Relaxed surfaces of SbTe2 (C2/m)

Miller indices refer to the conventional cell with roughly a = 18.1 Å, b = 4.3 Å, c = 13.1 Å, beta = 127.2°. A slab's termination, or an adsorbate's site, needn't be the most stable one. Unless it was free, the lattice is the bulk crystal's, which may come from another functional.

A (001) slab (4 Sb and 8 Te atoms), relaxed in r2SCAN+rVV10 with the first 6 atoms held:
12
Lattice="4.3281 0 0 -2.164 9.011 0 0 0 22.8894" pbc="T T F"
Te 2.164 1.189 9.559
Sb 2.164 6.16 9.633
Te 0 4.164 10.543
Te 0 8.097 12.423
Sb 0 1.148 13.211
Te 2.164 5.246 13.48
Te 2.168 4.843 7.148
Sb 0.003 2.861 8.08
Te 0.002 7.828 8.123
Te 2.167 2.783 14.728
Sb 0.003 6.881 14.942
Te 2.168 8.927 15.737

A (31-2) slab (16 Sb and 32 Te atoms), relaxed in r2SCAN+rVV10:
48
Lattice="11.1061 0 0 0.4526 10.7478 0 0 0 26.6266" pbc="T T F"
Te 0.682 7.409 7.172
Te 4.304 8.378 7.337
Te 9.555 4.404 7.468
Te 6.044 5.361 7.943
Sb 9.132 8.003 7.998
Sb 7.253 2.844 8.244
Te 4.027 1.846 8.309
Sb 3.321 4.569 8.427
Sb 1.945 9.441 8.603
Te 0.362 2.878 8.708
Te 6.06 9.506 9.127
Te 9.898 10.431 9.193
Te 9.208 6.686 10.51
Te 1.87 7.616 10.813
Te 7.179 3.459 11.017
Sb 4.325 1.728 11.202
Sb 6.161 7.508 11.248
Te 3.509 4.471 11.268
Sb 0.397 3.526 11.546
Te 1.534 0.961 11.761
Sb 10.073 9.08 11.775
Te 9.109 1.929 12.28
Te 3.737 8.672 12.574
Te 7.334 9.668 12.627
Te 6.65 5.708 14
Te 10.247 6.704 14.052
Te 4.422 2.7 14.347
Te 0.891 3.667 14.865
Sb 3.911 6.296 14.851
Sb 2.028 1.102 15.081
Te 10.023 0.157 15.358
Sb 9.206 2.901 15.424
Sb 7.822 7.868 15.379
Te 6.352 1.17 15.609
Te 1.008 7.76 15.814
Te 4.776 8.69 16.116
Te 4.086 4.945 17.434
Te 7.923 5.871 17.5
Te 2.063 1.75 17.919
Sb 0.932 5.936 18.024
Sb 10.211 0.06 18.2
Te 9.504 2.782 18.317
Sb 6.278 1.785 18.383
Sb 4.851 7.373 18.628
Te 7.94 10.015 18.683
Te 3.976 0.225 19.158
Te 9.68 6.998 19.289
Te 2.196 7.967 19.454

A (113) slab (20 Sb and 40 Te atoms), relaxed in r2SCAN+rVV10 with the first 24 atoms held:
60
Lattice="9.2672 0 0 -4.5109 17.893 0 0 0 27.3529" pbc="T T F"
Te 5.064 1.161 11.82
Te 3.83 17.269 11.833
Te 2.187 8.443 11.967
Te -2.382 12.578 11.974
Sb 6.13 4.04 12.074
Sb -0.26 10.304 12.19
Sb 2.452 13.562 12.595
Sb 0.574 1.932 12.711
Te 4.574 11.287 12.811
Te 0.006 15.423 12.818
Te 1.639 4.811 12.965
Te -1.637 6.597 12.952
Te 7.33 2.785 14.3
Te 4.054 4.57 14.287
Te 1.176 11.852 14.435
Te -3.392 15.988 14.441
Sb 5.119 7.449 14.542
Sb -1.27 13.713 14.658
Sb 1.442 16.971 15.062
Sb -0.437 5.342 15.178
Te 3.506 0.939 15.285
Te 3.563 14.696 15.279
Te 0.629 8.221 15.432
Te 6.619 10.006 15.419
Sb 3.436 15.122 7.523
Te 2.09 8.519 7.848
Sb 4.43 6.886 7.903
Te -4.186 17.405 7.914
Te -0.865 16.014 7.953
Te 4.886 13.626 9.315
Te -1.27 9.269 9.429
Te 1.42 15.684 9.464
Te 3.237 5.062 9.571
Sb 7.074 0.669 9.722
Sb 0.903 6.963 9.884
Sb -2.796 16.27 10.124
Te 5.769 7.813 10.232
Sb 3.484 10.347 10.244
Te 1.059 11.98 10.315
Te 2.629 1.332 10.452
Te -0.609 3.161 10.453
Te 0.081 1.383 16.809
Te 6.33 6.159 16.755
Te 3.071 7.979 16.764
Te 0.193 15.191 16.861
Sb 3.952 11.001 17.195
Sb -2.147 17.139 17.171
Sb -1.413 8.685 17.534
Te 7.056 0.107 17.722
Sb 4.961 2.611 17.834
Te 2.54 4.398 17.844
Te -0.25 11.54 17.853
Te 5.538 13.513 17.956
Sb 0.919 2.688 19.23
Te -0.977 4.855 19.243
Te 5.341 9.715 19.313
Te 3.67 0.692 19.394
Te 2.018 11.105 19.361
Sb -2.316 12.025 19.774
Te 6.126 3.544 20.282

A (20-3) slab (12 Sb and 24 Te atoms), relaxed in r2SCAN+rVV10 with the first 18 atoms held:
36
Lattice="4.3281 0 0 -2.164 21.7238 0 0 0 28.7565" pbc="T T F"
Te 2.164 13.427 11.354
Te 2.164 16.187 11.491
Te 0 19.193 11.942
Te 0 7.197 12.396
Te 0 2.824 12.747
Sb 2.164 5.012 12.914
Sb 0 16.886 13.569
Sb 2.164 20.619 13.627
Sb 2.164 10.77 14.282
Te 0 12.957 14.449
Te 0 8.585 14.801
Te 2.164 18.312 15.254
Te 0 21.318 15.705
Te 2.164 2.354 15.842
Te 0 5.361 16.293
Te 2.164 15.087 16.747
Te 2.164 10.715 17.098
Sb 0 12.903 17.265
Te 0 7.8 7.515
Te 2.164 11.253 7.542
Sb 2.164 8.894 9.101
Sb 0 12.566 9.204
Te 2.164 0.795 9.859
Sb 0 2.763 9.971
Te 2.164 5.193 10.126
Te 0 10.449 11.017
Sb 0 3.098 17.988
Sb 2.164 6.716 18.234
Sb 0 18.682 18.639
Te 2.164 20.892 18.608
Te 2.164 16.475 19.152
Te 0 7.958 19.691
Te 2.164 4.3 19.788
Te 2.164 1.383 21.44
Te 0 18.714 21.417
Sb 2.164 21.105 21.38

A (20-3) slab (12 Sb and 24 Te atoms), relaxed in r2SCAN+rVV10 with the first 18 atoms held:
36
Lattice="4.3281 0 0 -2.164 21.7238 0 0 0 28.7565" pbc="T T F"
Te 2.164 13.427 11.354
Te 2.164 16.187 11.491
Te 0 19.193 11.942
Te 0 7.197 12.396
Te 0 2.824 12.747
Sb 2.164 5.012 12.914
Sb 0 16.886 13.569
Sb 2.164 20.619 13.627
Sb 2.164 10.77 14.282
Te 0 12.957 14.449
Te 0 8.585 14.801
Te 2.164 18.312 15.254
Te 0 21.318 15.705
Te 2.164 2.354 15.842
Te 0 5.361 16.293
Te 2.164 15.087 16.747
Te 2.164 10.715 17.098
Sb 0 12.903 17.265
Te 0 7.787 7.504
Te 2.164 11.169 7.583
Sb 2.164 8.796 9.148
Sb 0 12.5 9.221
Te 2.164 0.796 9.876
Sb 0 2.758 9.968
Te 2.164 5.218 10.125
Te 0 10.406 11.055
Sb 0 3.089 17.976
Sb 2.164 6.692 18.255
Sb 0 18.654 18.632
Te 2.164 20.862 18.593
Te 2.164 16.453 19.162
Te 0 7.985 19.659
Te 2.164 4.269 19.8
Te 2.164 1.376 21.439
Te 0 18.716 21.411
Sb 2.164 21.101 21.362
